Relaxed structures: P21/c As2Se3(010) on Pa-3 ZnSe2(110)

2 cells of As2Se3(010) on 2 of ZnSe2(110), with [100] along [1-10]; the film is strained by +3.9% and +2.8% in the plane and −1.7% along its normal. The learned potential PET-MAD placed the film on the substrate, for up to three pairs of terminations. DFT then relaxed up to 6 Å on each side of the interface, with the rest of the substrate held and the rest of the film rigid, and the same atoms of each slab alone.

The interface (40 As, 140 Se and 40 Zn atoms), relaxed in r2SCAN+rVV10:
220
Lattice="0 8.881 0 -12.5597 0 0 0 0 60.48" pbc="T T F"
Se -7.292 6.658 7.1
Se -1.012 6.658 7.1
Se -7.043 1.338 8.015
Se -0.763 1.338 8.015
Se -11.754 3.151 8.085
Se -5.474 3.151 8.085
Zn -9.334 6.68 8.438
Zn -3.054 6.68 8.438
Zn -9.315 2.303 8.591
Zn -3.035 2.303 8.591
Se -11.956 6.737 8.872
Se -5.676 6.737 8.872
Se -8.69 4.518 9.484
Se -2.41 4.518 9.484
Zn -6.343 0.055 10.166
Zn -0.063 0.055 10.166
Zn -12.393 4.402 10.254
Zn -6.113 4.402 10.254
Se -10.175 0.927 10.431
Se -3.895 0.927 10.431
Se -8.739 7.939 10.481
Se -2.459 7.939 10.481
Se -10.096 4.444 11.4
Se -3.816 4.444 11.4
Se -6.946 2.226 11.61
Se -0.667 2.226 11.61
Zn -9.42 2.22 12.592
Zn -3.14 2.22 12.592
Se -6.963 5.694 12.592
Se -0.683 5.694 12.592
Zn -9.42 6.661 12.592
Zn -3.14 6.661 12.592
Se -11.876 7.627 12.592
Se -5.596 7.627 12.592
Se -11.876 2.22 13.559
Se -5.596 2.22 13.559
Se -8.736 0 13.846
Se -2.457 0 13.846
Zn -6.28 0 14.813
Zn 0 0 14.813
Se -8.736 3.474 14.813
Se -2.457 3.474 14.813
Zn -6.28 4.441 14.813
Zn 0 4.441 14.813
Se -10.103 5.407 14.813
Se -3.823 5.407 14.813
Se -10.103 0 15.779
Se -3.823 0 15.779
Se -6.963 6.661 16.067
Se -0.683 6.661 16.067
Se -6.963 1.254 17.033
Se -0.683 1.254 17.033
Zn -9.42 2.22 17.033
Zn -3.14 2.22 17.033
Se -11.876 3.187 17.033
Se -5.596 3.187 17.033
Zn -9.42 6.661 17.033
Zn -3.14 6.661 17.033
Se -11.876 6.661 17.999
Se -5.596 6.661 17.999
Se -8.736 4.441 18.287
Se -2.457 4.441 18.287
Zn -6.28 0 19.253
Zn 0 0 19.253
Se -10.103 0.966 19.253
Se -3.823 0.966 19.253
Zn -6.28 4.441 19.253
Zn 0 4.441 19.253
Se -8.736 7.915 19.253
Se -2.457 7.915 19.253
Se -10.103 4.441 20.22
Se -3.823 4.441 20.22
Se -6.963 2.22 20.507
Se -0.683 2.22 20.507
Zn -9.42 2.22 21.473
Zn -3.14 2.22 21.473
Se -6.963 5.694 21.473
Se -0.683 5.694 21.473
Zn -9.42 6.661 21.473
Zn -3.14 6.661 21.473
Se -11.876 7.627 21.473
Se -5.596 7.627 21.473
Se -11.876 2.22 22.44
Se -5.596 2.22 22.44
Se -8.736 0 22.727
Se -2.457 0 22.727
Zn -6.295 4.446 23.616
Zn -0.052 4.439 23.634
Zn -12.549 8.874 23.647
Se -8.759 3.465 23.697
Se -2.48 3.458 23.717
Se -10.091 5.418 23.72
Se -3.797 5.418 23.734
Zn -6.246 8.88 23.663
Se -10.104 0.007 24.66
Se -3.806 8.88 24.679
Se -6.926 6.674 24.883
Se -0.677 6.662 24.915
Se -11.932 3.191 25.83
Se -5.579 3.161 25.78
Se -7.001 1.281 25.868
Se -0.762 1.285 25.87
Zn -9.264 6.716 25.973
Zn -3.009 6.68 25.997
Zn -9.504 2.162 26.053
Zn -3.214 2.144 26.187
Se -11.851 6.6 26.843
Se -5.57 6.624 26.828
Se -8.76 4.381 27.196
Se -2.506 4.337 27.413
Zn -12.466 8.821 27.728
Zn -6.28 4.434 27.797
Zn -6.233 8.829 27.777
Zn -12.455 4.438 27.942
Se -8.696 7.943 28.143
Se -10.191 0.937 28.226
Se -2.381 7.897 28.18
Se -3.909 0.869 28.359
Se -10.257 4.343 29.092
Se -4.209 4.319 29.157
Se -7.434 1.511 30.511
Se -0.572 1.469 30.718
Se -7.552 5.76 30.68
Se -0.568 5.912 30.79
As -5.816 7.327 31.372
As -5.804 3.038 31.486
As -2.265 3.05 31.55
As -2.304 7.485 31.542
Se -10.348 8.245 31.635
Se -10.428 3.816 32.036
Se -4.037 1.673 32.537
As -8.554 0.779 32.556
Se -4.051 6.133 32.622
As -12.036 0.758 32.755
As -8.546 5.21 32.832
As -12.155 5.279 32.934
Se -6.856 8.139 33.379
Se -6.916 3.567 33.56
Se -1.228 8.162 33.622
Se -1.259 3.655 33.675
Se -10.055 3.604 35.526
Se -10.055 8.044 35.526
Se -4.361 3.565 35.78
Se -4.361 8.005 35.78
As -11.746 2.03 36.371
As -11.746 6.47 36.371
Se -7.172 1.139 36.605
As -2.693 1.991 36.569
Se -7.172 5.579 36.605
As -2.693 6.432 36.569
Se -0.894 3.351 37.574
As -8.97 4.217 37.609
Se -0.894 7.792 37.574
As -8.97 8.657 37.609
As -5.467 4.247 37.807
As -5.467 8.688 37.807
Se -10.636 1.348 38.397
Se -10.636 5.788 38.397
Se -3.77 1.375 38.653
Se -3.77 5.816 38.653
Se -7.466 1.516 40.439
Se -7.466 5.957 40.439
Se -0.602 1.561 40.687
Se -0.602 6.002 40.687
As -5.776 3.094 41.276
As -5.776 7.534 41.276
As -2.273 3.136 41.47
Se -10.349 3.992 41.512
As -2.273 7.577 41.47
Se -10.349 8.433 41.512
As -8.55 0.91 42.522
Se -4.068 1.771 42.483
As -8.55 5.351 42.522
Se -4.068 6.212 42.483
As -12.058 0.875 42.714
As -12.058 5.316 42.714
Se -6.878 3.778 43.303
Se -6.878 8.219 43.303
Se -1.191 3.745 43.555
Se -1.191 8.185 43.555
Se -10.055 3.604 45.339
Se -10.055 8.044 45.339
Se -4.361 3.565 45.593
Se -4.361 8.005 45.593
As -11.746 2.03 46.184
As -11.746 6.47 46.184
Se -7.172 1.139 46.418
As -2.693 1.991 46.382
Se -7.172 5.579 46.418
As -2.693 6.432 46.382
Se -0.894 3.351 47.388
As -8.97 4.217 47.422
Se -0.894 7.792 47.388
As -8.97 8.657 47.422
As -5.467 4.247 47.62
As -5.467 8.688 47.62
Se -10.636 1.348 48.21
Se -10.636 5.788 48.21
Se -3.77 1.375 48.466
Se -3.77 5.816 48.466
Se -7.366 1.598 50.356
Se -7.366 6.039 50.356
Se -0.521 1.576 50.486
Se -0.521 6.017 50.486
As -5.671 3.168 51.213
As -5.671 7.609 51.213
As -2.179 3.176 51.301
As -2.179 7.617 51.301
Se -10.225 4.029 51.436
Se -10.225 8.47 51.436
Se -3.963 1.83 52.348
Se -3.963 6.27 52.348
As -8.44 0.964 52.418
As -8.44 5.404 52.418
As -11.993 0.94 52.526
As -11.993 5.38 52.526
Se -6.775 3.822 53.243
Se -6.775 8.262 53.243
Se -1.092 3.793 53.353
Se -1.092 8.234 53.353

The strained slab of P21/c As2Se3(010) alone (40 As and 60 Se atoms), relaxed in r2SCAN+rVV10:
100
Lattice="0 8.881 0 -12.5597 0 0 0 0 35.84" pbc="T T F"
Se -7.486 1.524 6.572
Se -7.485 5.964 6.572
Se -0.568 1.558 6.7
Se -0.568 5.999 6.7
As -5.805 3.08 7.391
As -5.805 7.52 7.391
As -2.266 3.107 7.511
As -2.266 7.548 7.511
Se -10.331 3.99 7.567
Se -10.331 8.431 7.568
Se -4.041 1.75 8.528
Se -4.041 6.191 8.527
As -8.56 0.888 8.631
As -8.559 5.329 8.63
As -12.038 0.874 8.723
As -12.038 5.314 8.722
Se -6.889 3.745 9.423
Se -6.889 8.185 9.422
Se -1.2 3.772 9.568
Se -1.2 8.212 9.568
Se -10.136 3.537 11.449
Se -10.136 7.978 11.449
Se -4.442 3.498 11.704
Se -4.442 7.939 11.704
As -11.827 1.963 12.295
As -11.827 6.403 12.295
Se -7.253 1.072 12.528
As -2.774 1.924 12.492
Se -7.253 5.512 12.528
As -2.774 6.365 12.492
Se -0.975 3.284 13.498
As -9.051 4.15 13.533
Se -0.975 7.725 13.498
As -9.051 8.59 13.533
As -5.548 4.181 13.731
As -5.548 8.621 13.731
Se -10.716 1.281 14.321
Se -10.716 5.721 14.321
Se -3.851 1.308 14.576
Se -3.851 5.749 14.576
Se -7.547 1.449 16.363
Se -7.547 5.89 16.363
Se -0.683 1.494 16.611
Se -0.683 5.934 16.611
As -5.856 3.027 17.199
As -5.856 7.467 17.199
As -2.354 3.069 17.393
Se -10.43 3.925 17.436
As -2.354 7.51 17.393
Se -10.43 8.366 17.436
As -8.631 0.843 18.445
Se -4.149 1.704 18.406
As -8.631 5.284 18.445
Se -4.149 6.145 18.406
As -12.139 0.808 18.638
As -12.139 5.249 18.638
Se -6.959 3.711 19.227
Se -6.959 8.152 19.227
Se -1.272 3.678 19.478
Se -1.272 8.118 19.478
Se -10.136 3.537 21.262
Se -10.136 7.978 21.262
Se -4.442 3.498 21.517
Se -4.442 7.939 21.517
As -11.827 1.963 22.108
As -11.827 6.403 22.108
Se -7.253 1.072 22.341
As -2.774 1.924 22.306
Se -7.253 5.512 22.341
As -2.774 6.365 22.306
Se -0.975 3.284 23.311
As -9.051 4.15 23.346
Se -0.975 7.725 23.311
As -9.051 8.59 23.346
As -5.548 4.181 23.544
As -5.548 8.621 23.544
Se -10.716 1.281 24.134
Se -10.716 5.721 24.134
Se -3.851 1.308 24.39
Se -3.851 5.749 24.39
Se -7.447 1.531 26.28
Se -7.447 5.972 26.28
Se -0.602 1.509 26.41
Se -0.602 5.95 26.41
As -5.752 3.101 27.137
As -5.752 7.542 27.137
As -2.26 3.109 27.224
As -2.26 7.55 27.224
Se -10.305 3.962 27.36
Se -10.305 8.403 27.36
As -8.521 0.897 28.342
Se -4.043 1.763 28.271
As -8.521 5.337 28.342
Se -4.043 6.203 28.271
As -12.074 0.873 28.449
As -12.074 5.313 28.449
Se -6.856 3.755 29.166
Se -6.856 8.195 29.166
Se -1.173 3.726 29.277
Se -1.173 8.167 29.277
